Relaxed surfaces of LuZrGa4 (I-4m2)

Miller indices refer to the conventional cell with roughly a = 4.1 Å, c = 26.1 Å. A slab's termination, or an adsorbate's site, needn't be the most stable one. Unless it was free, the lattice is the bulk crystal's, which may come from another functional.

A (001) slab (16 Ga, 4 Lu and 4 Zr atoms), relaxed in RPBE with the first 8 atoms held:
24
Lattice="4.1896 0 0 0 8.3791 0 0 0 26.497" pbc="T T F"
Ga 0 2.095 12.031
Ga 0 6.284 12.031
Zr 2.095 0 12.362
Zr 2.095 4.19 12.362
Ga 0 0 14.321
Ga 2.095 2.095 14.305
Ga 0 4.19 14.321
Ga 2.095 6.284 14.305
Ga 2.094 4.724 7.43
Ga 2.094 7.845 7.43
Ga 4.184 6.284 7.538
Ga 1.723 2.095 7.752
Lu 4.186 0.127 9.577
Lu 4.186 4.063 9.577
Ga 2.098 6.284 10.11
Ga 2.088 2.095 10.339
Zr 2.093 4.194 16.259
Zr 2.093 8.375 16.259
Ga 4.187 2.095 16.659
Ga 4.188 6.284 16.687
Ga 4.186 4.191 18.541
Ga 4.186 8.378 18.541
Lu 2.091 2.095 18.918
Lu 2.091 6.284 18.928

A (001) slab with N added as an adsorbate (32 Ga, 8 Lu, 1 N and 8 Zr atoms), relaxed in RPBE with the first 32 atoms held:
49
Lattice="8.3791 0 0 0 8.3791 0 0 0 26.497" pbc="T T F"
Ga 2.094 4.724 6.18
Ga 6.283 4.724 6.18
Ga 2.094 7.845 6.18
Ga 6.283 7.845 6.18
Ga 4.184 6.284 6.288
Ga 8.373 6.284 6.288
Ga 1.723 2.095 6.502
Ga 5.913 2.095 6.502
Lu 4.186 0.127 8.327
Lu 8.376 0.127 8.327
Lu 4.186 4.063 8.327
Lu 8.376 4.063 8.327
Ga 2.098 6.284 8.86
Ga 6.287 6.284 8.86
Ga 2.088 2.095 9.089
Ga 6.278 2.095 9.089
Ga 0 2.095 10.781
Ga 4.19 2.095 10.781
Ga 0 6.284 10.781
Ga 4.19 6.284 10.781
Zr 2.095 0 11.112
Zr 6.284 0 11.112
Zr 2.095 4.19 11.112
Zr 6.284 4.19 11.112
Ga 0 0 13.071
Ga 4.19 0 13.071
Ga 2.095 2.095 13.055
Ga 6.284 2.095 13.055
Ga 0 4.19 13.071
Ga 4.19 4.19 13.071
Ga 2.095 6.284 13.055
Ga 6.284 6.284 13.055
Zr 2.093 4.194 15.018
Zr 6.282 4.198 15.001
Zr 6.284 8.374 14.995
Zr 2.091 8.375 15.055
Ga 4.201 2.113 15.394
Ga 8.362 2.116 15.394
Ga 4.202 6.268 15.419
Ga 8.361 6.265 15.418
N 2.091 0 17.321
Ga 0.007 4.19 17.256
Ga 4.179 4.19 17.255
Ga 4.338 8.377 17.403
Ga 8.227 8.377 17.391
Lu 2.094 2.115 17.716
Lu 6.281 2.197 17.668
Lu 6.283 6.177 17.683
Lu 2.092 6.266 17.721
